Relaxed surfaces of LaSiPAs2 (P21)

Miller indices refer to the conventional cell with roughly a = 6.1 Å, b = 5.9 Å, c = 13.0 Å, beta = 90.3°. A slab's termination, or an adsorbate's site, needn't be the most stable one. Unless it was free, the lattice is the bulk crystal's, which may come from another functional.

A (101) slab (16 As, 8 La, 8 P and 8 Si atoms), relaxed in r2SCAN:
40
Lattice="5.9317 0 0 0 14.3631 0 0 0 25.2602" pbc="T T F"
P 0.178 2.7 7.484
As 3.013 0.336 8.195
Si 2.191 2.392 8.218
As 2.98 7.662 8.526
La 0.018 8.491 8.582
La 0.047 14.134 8.721
As 1.715 11.287 8.922
As 4.233 11.295 8.905
Si 5.471 3.427 9.489
P 3.21 3.695 9.677
P 0.199 5.625 9.767
Si 2.467 5.842 9.838
As 0.026 1.771 11.056
As 1.266 12.4 11.077
As 4.679 12.392 11.07
La 2.99 9.54 11.161
La 2.993 0.946 11.413
As 0.035 8.793 11.52
Si 5.436 6.558 11.705
P 3.171 6.549 11.855
P 0.205 5.277 13.406
Si 2.471 5.268 13.555
As 3.001 3.034 13.74
La 0.027 10.881 13.848
La 0.025 2.287 14.099
As 2.992 10.055 14.204
As 1.713 13.797 14.19
As 4.231 13.789 14.183
Si 5.433 5.985 15.422
P 3.165 6.202 15.493
P 0.244 8.132 15.583
Si 2.505 8.4 15.771
As 4.681 0.54 16.338
As 1.267 0.532 16.355
La 3.013 12.056 16.54
La 2.984 3.336 16.679
As 0.014 4.164 16.734
Si 5.157 9.435 17.042
As 0.047 11.491 17.065
P 3.144 9.127 17.776

A (100) slab (16 As, 8 La, 8 P and 8 Si atoms), relaxed in r2SCAN:
40
Lattice="5.9317 0 0 0 13.0592 0 0 0 27.7785" pbc="T T F"
As 3.014 10.09 7.763
P 0.173 7.637 7.942
La 0.047 10.67 8.316
Si 2.222 8.138 8.459
As 1.723 12.973 9.791
As 4.225 12.977 9.796
Si 5.49 7.581 10.088
P 3.229 7.381 10.267
As 2.971 3.356 10.635
La 0.012 2.542 10.766
P 0.199 5.653 11.098
As 0.037 9.62 11.077
La 3.001 10.421 11.075
Si 2.463 5.488 11.274
As 1.261 13.054 12.209
As 4.677 13.051 12.214
Si 5.431 5.542 13.243
P 3.164 5.624 13.415
La 2.979 2.481 13.7
As 0.023 3.347 13.737
As 2.988 9.66 14.041
La 0.013 10.527 14.078
P 0.199 7.384 14.363
Si 2.465 7.465 14.535
As 1.711 13.015 15.564
As 4.227 13.013 15.569
Si 5.429 7.519 16.504
La 0.036 2.586 16.704
As 3.003 3.388 16.701
P 3.165 7.355 16.68
La 2.978 10.466 17.013
As 0.006 9.651 17.144
P 0.263 5.627 17.512
Si 2.524 5.426 17.69
As 1.26 0.03 17.982
As 4.689 0.034 17.988
Si 5.187 4.87 19.32
La 3.013 2.338 19.463
P 3.139 5.371 19.836
As 0.048 2.917 20.016

A (201) slab (32 As, 16 La, 16 P and 16 Si atoms), relaxed in r2SCAN:
80
Lattice="5.9317 0 0 0 26.7689 0 0 0 29.2521" pbc="T T F"
As 3.027 9.189 7.875
La 0.061 9.871 8.292
P 0.185 6.833 8.586
P 0.174 18.326 8.939
Si 2.235 7.433 8.978
As 1.744 12.434 9.228
As 4.246 12.438 9.228
As 3.015 15.874 9.156
La 0.05 15.231 9.584
Si 2.19 17.881 9.593
Si 5.501 7.245 10.693
P 3.239 7.087 10.909
As 2.971 22.951 10.942
La 3.015 10.231 11.039
Si 5.466 18.631 11.05
As 0.049 9.451 11.217
La 0.009 23.752 11.159
P 3.206 18.848 11.294
As 1.275 13.069 11.563
As 4.69 13.067 11.564
P 0.192 20.72 11.766
Si 2.459 20.914 11.878
As 1.7 26.418 12.049
As 4.215 26.428 12.039
As 2.97 3.233 12.134
P 0.206 5.575 12.091
Si 2.47 5.455 12.299
As 0.025 16.708 12.267
La 0.009 2.448 12.427
La 2.99 15.828 12.452
La 0.016 11.011 13.947
Si 5.425 21.229 13.851
La 2.979 24.253 13.898
P 3.161 21.193 13.998
As 2.991 10.156 14.097
As 0.025 23.454 14.1
Si 5.437 5.941 14.207
As 1.249 0.278 14.391
As 4.664 0.274 14.387
P 3.171 6.064 14.358
P 0.205 7.988 14.894
As 1.698 13.779 14.865
As 4.215 13.775 14.861
Si 2.471 8.111 15.045
As 0.025 3.896 15.155
As 2.991 17.368 15.152
La 2.981 3.042 15.305
P 0.195 19.629 15.254
La 0.013 16.568 15.354
Si 2.459 19.592 15.401
La 2.975 11.604 16.825
La 0.025 24.993 16.8
Si 5.436 8.597 16.953
As 2.991 24.113 16.985
As 0.004 10.82 17.119
P 3.172 8.477 17.161
As 1.25 14.393 17.213
As 4.665 14.403 17.203
Si 5.425 19.908 17.374
P 3.157 20.101 17.486
As 1.725 0.986 17.688
As 4.241 0.983 17.689
As 3.015 4.601 18.035
P 0.24 21.973 17.958
La 2.975 17.069 18.093
La 0.049 3.821 18.213
Si 2.5 22.19 18.202
P 0.273 6.966 18.343
As 0.006 17.87 18.31
Si 2.535 6.807 18.559
Si 5.156 22.94 19.659
La 3.015 25.59 19.668
As 1.28 1.614 20.024
As 4.71 1.618 20.024
As 0.049 24.947 20.096
Si 5.201 6.619 20.274
P 3.139 22.495 20.313
P 3.151 7.219 20.666
La 3.026 4.181 20.96
As 0.061 4.863 21.377

A (10-1) slab (16 As, 8 La, 8 P and 8 Si atoms), relaxed in r2SCAN with the first 16 atoms held:
40
Lattice="5.9317 0 0 0 14.4567 0 0 0 25.1487" pbc="T T F"
La 2.967 0.941 10.792
As 0.015 1.724 11.207
As 0.011 8.786 11.243
As 1.691 12.333 11.443
As 4.204 12.337 11.448
La 2.968 9.463 11.544
Si 5.438 3.926 11.658
P 3.168 3.934 11.826
P 0.202 5.296 13.322
Si 2.472 5.304 13.491
La 0.002 14.224 13.605
As 1.238 11.35 13.701
As 4.657 11.354 13.706
As 2.977 0.444 13.905
As 2.981 7.507 13.942
La 0.001 8.289 14.356
P 0.169 7.937 7.607
La 5.928 2.186 8.308
Si 2.199 8.214 8.308
As 3.017 10.266 8.338
As 2.959 2.963 8.376
As 1.14 13.695 8.749
As 4.78 13.68 8.683
La 0.047 10.803 8.947
Si 5.488 7.163 9.604
P 3.223 6.841 9.706
Si 2.472 4.699 9.817
P 0.202 4.953 9.762
Si 5.438 4.531 15.331
P 0.257 2.389 15.443
P 3.168 4.277 15.387
Si 2.523 2.067 15.544
La 3.012 12.884 16.202
As 4.106 9.992 16.4
As 1.814 10.007 16.465
Si 5.165 1.016 16.84
As 5.925 6.267 16.773
La 2.962 7.044 16.841
As 0.051 13.421 16.81
P 3.135 1.294 17.542
